Relaxed structures from a DFT study of Cl substituting for Co at the coincidence interface of Si-terminated CoSi2(111) with Ta-terminated WC-type TaN(0001)

They can include metastable forms and reference structures, such as a clean host or a free molecule. Learned potentials proposed many of the starting structures, and made any amorphous part.

A periodic cell (ClCo34N36Si70Ta48), relaxed in r2SCAN with the first 45 atoms held:
189
Lattice="9.3964 3.255 0 -7.5171 6.51 0 -0.1639 0.9145 26.5371" pbc="T T T"
Si 1.687 0.742 0.128
Si -0.131 4.011 0.103
Si 3.576 4.045 0.129
Si 7.318 3.988 0.099
Si -3.946 4.058 0.101
Si -2.024 7.272 0.135
Si 1.707 7.274 0.096
N 1.868 2.199 21.622
N -0.972 2.737 21.575
N 6.531 3.838 21.599
N 3.727 4.382 21.619
N 0.939 4.903 21.608
N -1.88 5.462 21.583
N -4.708 6.033 21.604
N 5.61 6.568 21.572
N -2.832 8.194 21.626
N 2.803 7.103 21.67
N -0.011 7.632 21.677
N 1.852 9.805 21.669
Ta 0.573 3.221 23.025
Ta 5.259 4.99 23.018
Ta -3.072 6.56 23.031
Ta -2.212 3.837 23.082
Ta 8.086 4.396 23.073
Ta 2.438 5.461 23.113
Ta -0.325 5.97 23.085
Ta -5.94 7.055 23.11
Ta 4.397 7.661 23.074
Ta -1.253 8.77 23.114
Ta 3.425 2.756 23.169
Ta 1.547 8.18 23.328
Si 5.187 3.729 25.204
Si 1.699 3.808 25.207
Si 3.328 7.011 25.234
Si -0.369 7.232 25.238
Si -4.138 7.261 25.209
Si 1.672 10.322 25.232
Si -2.219 3.852 25.54
Co -0.35 2.758 25.626
Co -2.204 6.015 25.647
Co 5.301 6.028 25.629
Co -5.937 5.936 25.697
Co 1.456 6.027 25.702
Co -0.284 9.345 25.703
Co 3.421 2.764 26.134
Si -0.127 1.803 1.561
Si -5.761 5.061 1.57
Si -1.986 5.068 1.561
Si 1.753 5.068 1.573
Si 5.515 5.073 1.559
Si -0.111 8.323 1.576
Si 3.662 1.792 1.783
Co -3.865 3.978 2.318
Co -0.109 3.968 2.326
Co 7.405 3.979 2.325
Co 1.771 7.224 2.335
Co 1.735 0.699 2.358
Co 3.657 4.003 2.36
Co -1.944 7.205 2.375
Si -1.982 2.886 3.097
Si 1.775 2.883 3.112
Si 5.558 2.883 3.137
Si -3.853 6.124 3.119
Si -0.071 6.115 3.14
Si 3.667 6.159 3.109
Si 1.754 9.377 3.124
Si -3.797 3.925 4.615
Si -0.034 3.926 4.626
Si 7.482 3.915 4.625
Si -5.679 7.155 4.646
Si 1.849 7.16 4.637
Si 3.744 3.904 4.654
Si -1.901 7.166 4.662
Co -1.922 2.842 5.37
Co 1.865 2.82 5.382
Co 5.637 2.816 5.424
Co -3.783 6.082 5.394
Co -0.016 6.083 5.431
Co 3.748 6.068 5.388
Co 1.844 9.312 5.408
Si -0.028 1.749 6.054
Si 3.748 1.729 6.147
Si 1.871 4.983 6.131
Si 3.755 8.226 6.143
Si -1.893 4.996 6.155
Si 5.63 4.985 6.164
Si -0.008 8.226 6.22
Si -1.852 2.817 7.632
Si 1.946 2.78 7.651
Si 5.678 2.755 7.682
Si -3.71 6.025 7.661
Si 0.04 6.046 7.707
Si 3.831 6.006 7.661
Si 1.949 9.196 7.671
Co 0.029 1.64 8.316
Co 1.959 4.961 8.415
Co 3.856 1.68 8.461
Co -1.853 4.949 8.482
Co 5.71 4.925 8.511
Co 3.844 8.132 8.46
Co 0.054 8.191 8.621
Si 7.586 3.858 8.921
Si 0.07 3.848 9.049
Si -5.564 7.073 9.036
Si 3.792 3.827 9.214
Si -3.664 3.844 9.263
Si -1.839 7.072 9.296
Si 1.975 7.075 9.257
Si 0.308 1.716 10.472
Si -1.769 4.907 10.747
Si 2.005 4.913 10.677
Si 5.531 4.991 10.693
Si -3.689 8.108 10.693
Si 3.897 8.078 10.7
Si 0.077 7.829 10.799
Co 0.188 3.717 11.258
Co -5.562 7.036 11.278
Co 3.818 3.871 11.617
Co 1.999 7.093 11.7
Co -3.571 3.69 11.767
Cl 7.721 3.919 11.81
Co -1.708 6.981 11.855
Si 1.937 2.606 12.193
Si 0.277 5.693 12.213
Si -3.805 5.904 12.189
Si 3.858 6.014 12.196
Si -1.506 2.96 12.274
Si 2.341 9.182 12.32
Si 5.196 2.515 12.43
Ta 0.474 3.37 14.258
Ta 5.257 4.931 14.271
Ta 2.393 5.493 14.311
Ta -5.958 7.167 14.282
Ta 4.329 7.679 14.282
Ta 3.379 2.834 14.397
Ta -2.344 3.899 14.425
Ta 8.086 4.362 14.36
Ta 1.485 8.163 14.441
Ta -0.448 6.088 14.508
Ta -3.145 6.649 14.457
Ta -1.258 8.713 14.528
N 1.813 2.258 15.796
N -1.02 2.774 15.803
N 3.706 4.43 15.817
N 0.866 4.946 15.837
N -4.761 6.04 15.811
N 5.543 6.569 15.813
N 2.761 7.104 15.83
N 1.831 9.83 15.821
N 6.529 3.878 15.858
N -1.961 5.49 15.923
N -2.875 8.239 15.908
N -0.031 7.655 15.958
Ta 3.388 2.785 17.286
Ta 0.574 3.316 17.251
Ta -2.251 3.855 17.286
Ta 8.098 4.405 17.276
Ta 5.271 4.95 17.262
Ta 2.456 5.486 17.269
Ta -0.363 6.023 17.331
Ta -3.191 6.58 17.31
Ta -6.003 7.121 17.257
Ta 4.326 7.66 17.26
Ta 1.528 8.203 17.319
Ta -1.299 8.75 17.337
N 1.836 2.224 18.721
N -0.98 2.765 18.718
N 6.537 3.862 18.733
N 3.713 4.401 18.727
N 0.906 4.932 18.73
N -1.921 5.477 18.745
N -4.749 6.026 18.724
N 5.587 6.57 18.717
N 2.78 7.11 18.742
N 1.843 9.822 18.743
N -0.027 7.653 18.773
N -2.865 8.203 18.751
Ta 3.412 2.764 20.194
Ta 0.599 3.299 20.162
Ta -2.225 3.845 20.165
Ta 8.109 4.383 20.18
Ta 5.287 4.934 20.162
Ta 2.477 5.478 20.19
Ta -0.331 6.015 20.199
Ta -3.163 6.564 20.178
Ta -5.985 7.103 20.187
Ta 4.349 7.653 20.178
Ta 1.539 8.188 20.244
Ta -1.281 8.729 20.207

A periodic cell (ClCo34N36Si70Ta48), relaxed in r2SCAN with the first 45 atoms held:
189
Lattice="9.3964 3.255 0 -7.5171 6.51 0 -0.1639 0.9145 26.5371" pbc="T T T"
Si 1.687 0.742 0.128
Si -0.131 4.011 0.103
Si 3.576 4.045 0.129
Si 7.318 3.988 0.099
Si -3.946 4.058 0.101
Si -2.024 7.272 0.135
Si 1.707 7.274 0.096
N 1.868 2.199 21.622
N -0.972 2.737 21.575
N 6.531 3.838 21.599
N 3.727 4.382 21.619
N 0.939 4.903 21.608
N -1.88 5.462 21.583
N -4.708 6.033 21.604
N 5.61 6.568 21.572
N -2.832 8.194 21.626
N 2.803 7.103 21.67
N -0.011 7.632 21.677
N 1.852 9.805 21.669
Ta 0.573 3.221 23.025
Ta 5.259 4.99 23.018
Ta -3.072 6.56 23.031
Ta -2.212 3.837 23.082
Ta 8.086 4.396 23.073
Ta 2.438 5.461 23.113
Ta -0.325 5.97 23.085
Ta -5.94 7.055 23.11
Ta 4.397 7.661 23.074
Ta -1.253 8.77 23.114
Ta 3.425 2.756 23.169
Ta 1.547 8.18 23.328
Si 5.187 3.729 25.204
Si 1.699 3.808 25.207
Si 3.328 7.011 25.234
Si -0.369 7.232 25.238
Si -4.138 7.261 25.209
Si 1.672 10.322 25.232
Si -2.219 3.852 25.54
Co -0.35 2.758 25.626
Co -2.204 6.015 25.647
Co 5.301 6.028 25.629
Co -5.937 5.936 25.697
Co 1.456 6.027 25.702
Co -0.284 9.345 25.703
Co 3.421 2.764 26.134
Si -0.114 1.849 1.562
Si -5.745 5.11 1.575
Si -1.971 5.113 1.566
Si 1.765 5.116 1.573
Si 5.524 5.124 1.559
Si -0.103 8.371 1.572
Si 3.683 1.864 1.788
Co -3.848 4.037 2.324
Co -0.093 4.015 2.33
Co 7.414 4.033 2.322
Co 1.784 7.283 2.327
Co 1.759 0.762 2.357
Co 3.665 4.071 2.368
Co -1.933 7.262 2.375
Si -1.968 2.945 3.102
Si 1.795 2.948 3.134
Si 5.567 2.953 3.136
Si -3.837 6.193 3.132
Si -0.055 6.178 3.124
Si 3.681 6.231 3.115
Si 1.77 9.445 3.11
Si 0.009 4.035 4.633
Si 7.501 4.035 4.626
Si -3.762 4.057 4.629
Si 1.868 7.295 4.628
Si 3.764 4.053 4.66
Si -5.638 7.3 4.655
Si -1.867 7.285 4.663
Co 5.641 2.942 5.418
Co -1.877 2.96 5.377
Co 1.908 2.96 5.421
Co -3.75 6.228 5.418
Co 0.021 6.194 5.404
Co 3.763 6.235 5.392
Co 1.879 9.459 5.385
Si 0.003 1.872 6.093
Si -1.856 5.122 6.147
Si 5.648 5.13 6.119
Si 3.791 1.875 6.217
Si -5.618 5.132 6.162
Si 1.915 5.139 6.17
Si 0.014 8.368 6.154
Si -1.8 2.974 7.65
Si 1.938 9.456 7.647
Si 5.717 2.932 7.69
Si 2.024 3.033 7.678
Si -3.634 6.223 7.678
Si 0.102 6.206 7.669
Si 3.851 6.248 7.667
Co 0.146 1.917 8.381
Co 5.708 5.119 8.4
Co -5.52 5.166 8.497
Co -1.783 5.154 8.459
Co 2.014 5.166 8.498
Co 0.108 8.342 8.476
Co 3.866 1.875 8.618
Si -5.548 7.319 8.912
Si 7.615 4.051 9.045
Si -3.608 4.003 9.179
Si 0.124 4.108 9.151
Si 2.003 7.319 9.244
Si 3.879 4.076 9.259
Si -1.737 7.275 9.276
Si -0.036 2.062 10.532
Si -1.681 5.112 10.682
Si 5.804 5.072 10.66
Si 2.076 5.182 10.743
Si 3.986 8.148 10.663
Si 0.14 8.375 10.71
Si 4.192 1.996 10.791
Co 7.748 4.072 11.268
Co -3.584 3.905 11.54
Co 0.165 4.079 11.513
Co 2.203 7.38 11.689
Co 3.923 3.99 11.76
Cl -5.549 7.213 11.778
Co -1.71 7.316 11.84
Si 0.362 6.335 12.144
Si -1.614 2.826 12.201
Si 3.983 6.127 12.169
Si 1.989 3.244 12.346
Si 5.978 3.155 12.253
Si 1.726 9.471 12.306
Si -3.197 5.747 12.397
Ta 8.039 4.321 14.262
Ta 5.244 4.911 14.296
Ta 2.421 5.473 14.262
Ta -5.999 7.134 14.348
Ta 4.324 7.682 14.297
Ta 3.421 2.772 14.403
Ta 0.473 3.291 14.352
Ta -2.326 3.861 14.39
Ta -0.452 5.977 14.422
Ta 1.506 8.092 14.406
Ta -1.314 8.633 14.486
Ta -3.184 6.636 14.556
N 1.815 2.222 15.818
N -1.037 2.738 15.812
N 6.51 3.831 15.815
N 3.702 4.391 15.807
N 0.876 4.909 15.821
N 5.549 6.558 15.819
N 2.778 7.071 15.811
N 1.824 9.793 15.796
N -1.967 5.46 15.915
N -4.78 6.02 15.865
N -0.044 7.607 15.905
N -2.873 8.221 15.95
Ta 3.385 2.764 17.299
Ta 0.567 3.29 17.264
Ta -2.254 3.83 17.282
Ta 8.088 4.375 17.253
Ta 5.269 4.928 17.255
Ta 2.453 5.462 17.258
Ta -0.363 5.998 17.308
Ta -3.193 6.556 17.337
Ta -6.015 7.095 17.28
Ta 4.323 7.635 17.27
Ta 1.519 8.173 17.297
Ta -1.295 8.724 17.324
N 1.833 2.208 18.731
N -0.987 2.742 18.714
N 6.536 3.844 18.723
N 3.71 4.387 18.723
N 0.904 4.919 18.723
N -1.917 5.46 18.742
N -4.754 6.008 18.736
N 5.585 6.552 18.717
N 2.773 7.093 18.736
N 1.833 9.8 18.737
N -0.03 7.635 18.76
N -2.863 8.191 18.757
Ta 3.411 2.757 20.198
Ta 0.597 3.291 20.163
Ta -2.225 3.836 20.163
Ta 8.107 4.373 20.175
Ta 5.286 4.924 20.159
Ta 2.476 5.469 20.187
Ta -0.332 6.007 20.193
Ta -3.162 6.556 20.183
Ta -5.989 7.093 20.193
Ta 4.346 7.643 20.18
Ta 1.537 8.178 20.238
Ta -1.281 8.721 20.204

A periodic cell (ClCo34N36Si70Ta48), relaxed in r2SCAN with the first 45 atoms held:
189
Lattice="9.3964 3.255 0 -7.5171 6.51 0 -0.1639 0.9145 26.5371" pbc="T T T"
Si 1.687 0.742 0.128
Si -0.131 4.011 0.103
Si 3.576 4.045 0.129
Si 7.318 3.988 0.099
Si -3.946 4.058 0.101
Si -2.024 7.272 0.135
Si 1.707 7.274 0.096
N 1.868 2.199 21.622
N -0.972 2.737 21.575
N 6.531 3.838 21.599
N 3.727 4.382 21.619
N 0.939 4.903 21.608
N -1.88 5.462 21.583
N -4.708 6.033 21.604
N 5.61 6.568 21.572
N -2.832 8.194 21.626
N 2.803 7.103 21.67
N -0.011 7.632 21.677
N 1.852 9.805 21.669
Ta 0.573 3.221 23.025
Ta 5.259 4.99 23.018
Ta -3.072 6.56 23.031
Ta -2.212 3.837 23.082
Ta 8.086 4.396 23.073
Ta 2.438 5.461 23.113
Ta -0.325 5.97 23.085
Ta -5.94 7.055 23.11
Ta 4.397 7.661 23.074
Ta -1.253 8.77 23.114
Ta 3.425 2.756 23.169
Ta 1.547 8.18 23.328
Si 5.187 3.729 25.204
Si 1.699 3.808 25.207
Si 3.328 7.011 25.234
Si -0.369 7.232 25.238
Si -4.138 7.261 25.209
Si 1.672 10.322 25.232
Si -2.219 3.852 25.54
Co -0.35 2.758 25.626
Co -2.204 6.015 25.647
Co 5.301 6.028 25.629
Co -5.937 5.936 25.697
Co 1.456 6.027 25.702
Co -0.284 9.345 25.703
Co 3.421 2.764 26.134
Si -0.179 1.835 1.561
Si -5.81 5.093 1.573
Si -2.04 5.1 1.568
Si 1.699 5.101 1.578
Si 5.46 5.109 1.561
Si -0.165 8.361 1.577
Si 3.586 1.841 1.783
Co -3.922 4.015 2.329
Co -0.175 4.003 2.337
Co 7.34 4.022 2.33
Co 1.708 7.267 2.334
Co 1.671 0.738 2.365
Co 3.586 4.05 2.366
Co -2.015 7.25 2.371
Si -2.053 2.928 3.128
Si 1.698 2.929 3.135
Si 5.476 2.936 3.13
Si -3.929 6.173 3.128
Si -0.147 6.163 3.127
Si 3.592 6.21 3.121
Si 1.68 9.425 3.129
Si -3.927 4.014 4.634
Si -0.18 3.998 4.649
Si 7.341 4.016 4.638
Si 1.707 7.26 4.643
Si 3.58 4.003 4.659
Si -5.815 7.257 4.658
Si -2.047 7.266 4.663
Co -2.065 2.925 5.424
Co 1.701 2.908 5.418
Co 5.469 2.93 5.409
Co -3.927 6.184 5.404
Co -0.173 6.169 5.411
Co 3.598 6.174 5.394
Co 1.697 9.432 5.409
Si 1.717 5.092 6.139
Si 3.588 8.343 6.133
Si -0.185 1.832 6.172
Si 3.595 1.837 6.169
Si -2.057 5.096 6.178
Si 5.459 5.085 6.197
Si -0.176 8.345 6.158
Si -2.121 2.916 7.692
Si 1.719 2.893 7.687
Si 5.471 2.929 7.676
Si -3.916 6.198 7.674
Si -0.177 6.185 7.685
Si 3.611 6.157 7.67
Si 1.707 9.421 7.679
Co 1.737 5.083 8.431
Co 3.63 8.319 8.416
Co -0.244 1.839 8.502
Co 3.616 1.857 8.49
Co -2.079 5.09 8.52
Co -0.188 8.327 8.46
Co 5.455 5.065 8.559
Si -0.169 4.01 8.947
Si -5.816 7.25 9.084
Si 1.729 7.29 9.153
Si -3.93 3.96 9.261
Si 3.582 3.984 9.274
Si 7.297 3.956 9.259
Si -2.051 7.272 9.265
Si 1.962 5.314 10.632
Si -0.188 8.35 10.644
Si -0.338 1.639 10.742
Si 3.553 1.825 10.73
Si -2.28 5.242 10.72
Si 3.713 8.348 10.664
Si 5.462 5.039 10.838
Cl 0.003 4.487 11.219
Co -5.863 7.256 11.294
Co 1.887 7.362 11.46
Co -3.706 3.925 11.822
Co 3.454 4.09 11.786
Co -2.083 7.204 11.784
Co 7.15 3.777 11.858
Si -1.86 2.676 12.225
Si 5.189 2.882 12.221
Si 3.707 6.285 12.184
Si -4.183 6.185 12.272
Si 1.796 9.511 12.262
Si 1.81 2.622 12.377
Si 0.06 6.994 12.472
Ta 5.314 4.941 14.138
Ta 2.426 5.461 14.31
Ta -5.927 7.127 14.273
Ta 4.387 7.669 14.343
Ta 3.467 2.795 14.378
Ta 0.556 3.305 14.438
Ta -2.231 3.885 14.42
Ta 8.13 4.369 14.351
Ta 1.566 8.153 14.402
Ta -1.212 8.696 14.377
Ta -0.382 5.962 14.533
Ta -3.079 6.584 14.464
N 1.87 2.222 15.82
N 6.558 3.854 15.777
N 3.733 4.405 15.776
N -4.711 6.03 15.823
N 5.599 6.558 15.796
N 2.809 7.081 15.829
N 1.871 9.801 15.815
N -0.99 2.746 15.859
N 0.929 4.92 15.897
N -1.923 5.462 15.942
N -0.003 7.635 15.896
N -2.819 8.207 15.87
Ta 5.301 4.929 17.227
Ta 3.43 2.764 17.274
Ta 0.607 3.293 17.29
Ta -2.222 3.832 17.295
Ta 8.123 4.38 17.266
Ta 2.493 5.472 17.273
Ta -0.329 6.012 17.336
Ta -3.158 6.564 17.309
Ta -5.97 7.099 17.264
Ta 4.36 7.64 17.264
Ta 1.555 8.183 17.299
Ta -1.267 8.732 17.288
N 1.866 2.208 18.727
N -0.963 2.746 18.728
N 6.554 3.845 18.712
N 3.74 4.387 18.715
N 0.931 4.923 18.741
N -1.898 5.466 18.747
N -4.725 6.014 18.726
N 5.608 6.551 18.711
N 2.8 7.099 18.741
N -2.836 8.194 18.739
N 1.861 9.806 18.738
N -0.01 7.646 18.758
Ta 3.427 2.758 20.19
Ta 0.612 3.292 20.17
Ta -2.214 3.838 20.166
Ta 8.118 4.373 20.176
Ta 5.299 4.925 20.152
Ta 2.491 5.471 20.191
Ta -0.321 6.011 20.199
Ta -3.151 6.559 20.176
Ta -5.974 7.095 20.188
Ta 4.36 7.646 20.177
Ta 1.549 8.181 20.238
Ta -1.27 8.723 20.195

A slab (ClCo34N36Si70Ta48), relaxed in r2SCAN with the first 45 atoms held:
189
Lattice="9.3964 3.255 0 -7.5171 6.51 0 0 0 37.41" pbc="T T F"
N -0.974 2.744 13.722
N -3.788 3.32 13.722
N 6.529 3.841 13.749
N 0.934 4.908 13.749
N -1.882 5.469 13.722
N -4.71 6.039 13.749
N -0.03 0.044 13.817
N 4.682 1.687 13.768
N 1.865 2.205 13.768
N 3.722 4.386 13.768
N 2.799 7.108 13.817
N -0.016 7.635 13.817
Ta -1.312 1.146 15.223
Ta 0.571 3.227 15.17
Ta -2.215 3.844 15.227
Ta -5.002 4.412 15.223
Ta 5.255 4.995 15.17
Ta -0.329 5.974 15.223
Ta -3.073 6.565 15.17
Ta 1.574 0.55 15.258
Ta 6.261 2.263 15.258
Ta 3.423 2.759 15.314
Ta 2.434 5.465 15.258
Ta 1.544 8.184 15.473
Si -0.207 0.553 17.38
Si 5.188 3.728 17.352
Si 1.702 3.803 17.352
Si 3.328 7.006 17.38
Si -0.368 7.228 17.38
Si -4.138 7.257 17.352
Si -2.215 3.844 17.686
Co -0.345 2.753 17.779
Co 7.234 2.831 17.846
Co -5.937 5.933 17.846
Co -2.204 6.009 17.779
Co 1.456 6.023 17.846
Co 5.302 6.026 17.779
Co 3.423 2.759 18.279
Si 1.526 1.652 18.813
Si -0.294 4.922 18.784
Si 7.155 4.897 18.784
Si -4.108 4.968 18.784
Si 3.413 4.956 18.813
Si -2.187 8.18 18.813
Si 1.544 8.184 18.778
Cl 1.233 6.559 4.511
Ta 1.542 0.576 6.512
Ta -1.279 1.118 6.511
Ta 6.217 2.238 6.518
Ta 3.412 2.767 6.51
Ta 0.598 3.269 6.514
Ta -2.202 3.847 6.505
Ta -5.004 4.399 6.516
Ta 5.293 4.939 6.508
Ta 2.476 5.48 6.474
Ta -0.325 6.019 6.472
Ta -3.144 6.563 6.508
Ta 1.541 8.174 6.478
N -0.023 0.041 7.978
N 4.673 1.678 7.984
N 1.857 2.212 7.985
N -0.963 2.754 7.982
N -3.778 3.304 7.981
N 6.552 3.846 7.985
N 3.732 4.389 7.973
N 0.918 4.928 7.972
N -1.897 5.474 7.97
N -4.718 6.017 7.985
N 2.797 7.102 7.976
N -0.022 7.644 7.976
Ta 1.543 0.587 9.415
Ta -1.276 1.128 9.412
Ta 6.244 2.215 9.415
Ta 3.422 2.76 9.412
Ta 0.605 3.302 9.408
Ta -2.213 3.844 9.403
Ta -5.037 4.387 9.412
Ta 5.301 4.931 9.407
Ta 2.483 5.473 9.404
Ta -0.333 6.016 9.4
Ta -3.153 6.559 9.407
Ta 1.544 8.184 9.415
N -0.024 0.039 10.88
N 4.677 1.679 10.869
N 1.86 2.213 10.869
N -0.964 2.754 10.86
N -3.783 3.306 10.86
N 6.554 3.842 10.865
N 3.73 4.388 10.866
N 0.92 4.931 10.859
N -1.894 5.473 10.857
N -4.722 6.017 10.865
N 2.792 7.103 10.877
N -0.016 7.642 10.877
Ta 1.541 0.588 12.332
Ta -1.28 1.122 12.321
Ta 6.244 2.214 12.331
Ta 3.423 2.76 12.332
Ta 0.607 3.298 12.304
Ta -2.215 3.844 12.3
Ta -5.039 4.395 12.321
Ta 5.296 4.929 12.305
Ta 2.484 5.475 12.329
Ta -0.325 6.014 12.318
Ta -3.152 6.561 12.305
Ta 1.544 8.184 12.373
Si -0.34 2.749 20.259
Si 7.189 2.764 20.269
Si -5.972 6.008 20.268
Si -2.202 6.016 20.259
Si 1.539 6.018 20.269
Si 5.296 6.025 20.26
Si 3.424 2.761 20.472
Co -4.086 4.935 21.03
Co -0.334 4.921 21.03
Co 7.174 4.934 21.03
Co 1.544 8.185 21.033
Co 1.509 1.655 21.071
Co 3.423 4.971 21.071
Co -2.179 8.165 21.07
Si -0.363 0.579 21.84
Si -2.214 3.845 21.827
Si 1.538 3.848 21.847
Si 5.308 3.849 21.846
Si -4.093 7.093 21.846
Si -0.311 7.082 21.84
Si 3.428 7.13 21.84
Si 1.539 1.679 23.381
Si -4.09 4.934 23.352
Si -0.332 4.93 23.352
Si 3.431 4.938 23.381
Si 7.182 4.934 23.352
Si -2.21 8.18 23.38
Si 1.546 8.187 23.354
Co -0.344 0.589 24.13
Co -2.213 3.847 24.117
Co 5.311 3.841 24.14
Co 1.548 3.854 24.14
Co -4.099 7.1 24.139
Co -0.326 7.094 24.129
Co 3.428 7.113 24.129
Si -0.335 2.763 24.88
Si 3.425 2.761 24.894
Si 7.183 2.754 24.901
Si -5.977 6.02 24.9
Si -2.214 6.014 24.882
Si 1.552 6.018 24.901
Si 5.305 6.016 24.881
Si -0.328 0.597 26.421
Si -2.211 3.846 26.425
Si 5.321 3.835 26.443
Si 1.549 3.862 26.443
Si -4.106 7.094 26.441
Si -0.339 7.1 26.419
Si 3.432 7.095 26.42
Co 7.212 2.749 27.216
Co -0.331 2.76 27.184
Co 3.428 2.76 27.189
Co -5.99 5.998 27.214
Co -2.211 6.017 27.185
Co 1.544 6.041 27.213
Co 5.305 6.015 27.184
Si 1.557 1.676 27.96
Si -4.082 4.93 27.956
Si -0.334 4.922 27.956
Si 3.424 4.92 27.962
Si 7.18 4.936 27.956
Si -2.215 8.191 27.962
Si 1.55 8.183 27.982
Si -0.327 2.772 29.48
Si 3.429 2.759 29.489
Si 7.229 2.751 29.497
Si -6 5.983 29.495
Si -2.223 6.012 29.48
Si 5.316 6.005 29.48
Si 1.535 6.061 29.498
Co -0.306 4.942 30.249
Co 7.185 4.902 30.25
Co 1.563 1.611 30.254
Co -4.115 4.945 30.25
Co 3.366 4.948 30.255
Co -2.16 8.229 30.256
Si -0.33 0.715 30.912
Si -2.211 3.846 30.89
Si 1.539 3.773 30.888
Si 5.249 3.891 30.891
Si -0.439 7.036 30.912
Si 3.533 7.036 30.908
Si -4.021 7.129 30.89

A slab (ClCo34N36Si70Ta48), relaxed in r2SCAN with the first 45 atoms held:
189
Lattice="9.3964 3.255 0 -7.5171 6.51 0 0 0 37.41" pbc="T T F"
N -0.974 2.744 13.722
N -3.788 3.32 13.722
N 6.529 3.841 13.749
N 0.934 4.908 13.749
N -1.882 5.469 13.722
N -4.71 6.039 13.749
N -0.03 0.044 13.817
N 4.682 1.687 13.768
N 1.865 2.205 13.768
N 3.722 4.386 13.768
N 2.799 7.108 13.817
N -0.016 7.635 13.817
Ta -1.312 1.146 15.223
Ta 0.571 3.227 15.17
Ta -2.215 3.844 15.227
Ta -5.002 4.412 15.223
Ta 5.255 4.995 15.17
Ta -0.329 5.974 15.223
Ta -3.073 6.565 15.17
Ta 1.574 0.55 15.258
Ta 6.261 2.263 15.258
Ta 3.423 2.759 15.314
Ta 2.434 5.465 15.258
Ta 1.544 8.184 15.473
Si -0.207 0.553 17.38
Si 5.188 3.728 17.352
Si 1.702 3.803 17.352
Si 3.328 7.006 17.38
Si -0.368 7.228 17.38
Si -4.138 7.257 17.352
Si -2.215 3.844 17.686
Co -0.345 2.753 17.779
Co 7.234 2.831 17.846
Co -5.937 5.933 17.846
Co -2.204 6.009 17.779
Co 1.456 6.023 17.846
Co 5.302 6.026 17.779
Co 3.423 2.759 18.279
Si 1.526 1.652 18.813
Si -0.294 4.922 18.784
Si 7.155 4.897 18.784
Si -4.108 4.968 18.784
Si 3.413 4.956 18.813
Si -2.187 8.18 18.813
Si 1.544 8.184 18.778
Ta 1.543 0.589 6.506
Ta -1.275 1.131 6.505
Ta 6.243 2.217 6.506
Ta 3.423 2.76 6.504
Ta 0.604 3.302 6.502
Ta -2.215 3.845 6.5
Ta -5.035 4.388 6.505
Ta 5.302 4.929 6.502
Ta 2.483 5.473 6.506
Ta -0.335 6.016 6.505
Ta -3.155 6.558 6.502
Ta 1.544 8.185 6.511
N -0.022 0.045 7.984
N 4.677 1.676 7.98
N 1.858 2.216 7.979
N -0.962 2.758 7.977
N -3.782 3.303 7.977
N 6.555 3.844 7.98
N 3.735 4.387 7.979
N 0.918 4.93 7.98
N -1.901 5.473 7.977
N -4.721 6.015 7.98
N 2.795 7.101 7.984
N -0.02 7.643 7.984
Ta 1.543 0.589 9.412
Ta -1.275 1.13 9.409
Ta 6.243 2.216 9.412
Ta 3.423 2.759 9.409
Ta 0.605 3.301 9.405
Ta -2.215 3.844 9.4
Ta -5.036 4.388 9.409
Ta 5.301 4.929 9.405
Ta 2.483 5.473 9.412
Ta -0.334 6.016 9.409
Ta -3.154 6.558 9.405
Ta 1.544 8.184 9.424
N -0.024 0.041 10.88
N 4.677 1.679 10.866
N 1.86 2.213 10.866
N -0.964 2.755 10.857
N -3.784 3.306 10.857
N 6.554 3.842 10.863
N 3.732 4.386 10.866
N 0.92 4.93 10.862
N -1.897 5.473 10.857
N -4.722 6.017 10.862
N 2.793 7.104 10.88
N -0.017 7.643 10.88
Ta 1.541 0.589 12.331
Ta -1.28 1.123 12.32
Ta 6.244 2.214 12.331
Ta 3.423 2.759 12.331
Ta 0.607 3.297 12.304
Ta -2.215 3.844 12.299
Ta -5.039 4.396 12.32
Ta 5.297 4.929 12.304
Ta 2.485 5.475 12.331
Ta -0.325 6.014 12.32
Ta -3.152 6.562 12.304
Ta 1.544 8.184 12.376
Si -0.341 2.749 20.259
Si 7.188 2.763 20.27
Si -5.972 6.008 20.269
Si -2.202 6.016 20.258
Si 1.538 6.017 20.27
Si 5.296 6.025 20.26
Si 3.423 2.76 20.472
Co -4.086 4.936 21.031
Co -0.335 4.92 21.029
Co 7.173 4.933 21.03
Co 1.544 8.184 21.034
Co 1.508 1.655 21.072
Co 3.423 4.97 21.072
Co -2.181 8.164 21.069
Si -0.364 0.577 21.839
Si -2.215 3.844 21.827
Si 1.537 3.847 21.847
Si 5.308 3.848 21.847
Si -4.094 7.093 21.85
Si -0.312 7.08 21.841
Si 3.428 7.129 21.841
Si -0.333 4.929 23.349
Si 1.538 1.678 23.382
Si -4.091 4.933 23.353
Si 3.431 4.937 23.382
Si 7.181 4.932 23.353
Si -2.212 8.178 23.378
Si 1.545 8.185 23.357
Co -0.345 0.586 24.129
Co -2.214 3.846 24.116
Co 5.311 3.838 24.139
Co 1.548 3.854 24.138
Co -4.102 7.098 24.145
Co -0.328 7.091 24.127
Co 3.429 7.111 24.132
Si -0.336 2.761 24.878
Si 3.424 2.76 24.895
Si 7.182 2.75 24.904
Si -5.98 6.018 24.908
Si -2.215 6.012 24.879
Si 1.55 6.017 24.906
Si 5.306 6.013 24.883
Si -0.331 0.594 26.422
Si -2.213 3.841 26.423
Si 5.317 3.83 26.443
Si 1.546 3.863 26.441
Si -4.116 7.092 26.448
Si -0.342 7.096 26.417
Si 3.43 7.094 26.425
Co 7.21 2.745 27.216
Co -0.332 2.757 27.177
Co 3.42 2.759 27.19
Co -6 5.995 27.227
Co -2.219 6.012 27.182
Co 1.544 6.043 27.218
Co 5.303 6.009 27.187
Si -0.335 4.926 27.946
Si 1.551 1.675 27.971
Si -4.09 4.926 27.963
Si 3.421 4.917 27.969
Si 7.183 4.931 27.955
Si -2.216 8.188 27.955
Si 1.542 8.18 28.009
Si -0.329 2.789 29.468
Si 3.429 2.751 29.493
Si 7.215 2.755 29.495
Si -6.005 5.989 29.509
Si -2.247 5.999 29.48
Si 1.534 6.043 29.499
Si 5.323 5.998 29.48
Co 7.186 4.904 30.25
Co -0.323 4.967 30.231
Co -2.147 8.2 30.241
Co 1.563 1.616 30.271
Co -4.133 4.943 30.261
Co 3.369 4.933 30.263
Si -0.335 0.774 30.933
Si 1.519 3.788 30.896
Si -2.205 3.854 30.898
Si 5.257 3.865 30.894
Si 3.568 6.995 30.932
Si -4.009 7.136 30.903
Si -0.398 7.058 30.991
Cl 0.615 7.638 32.737
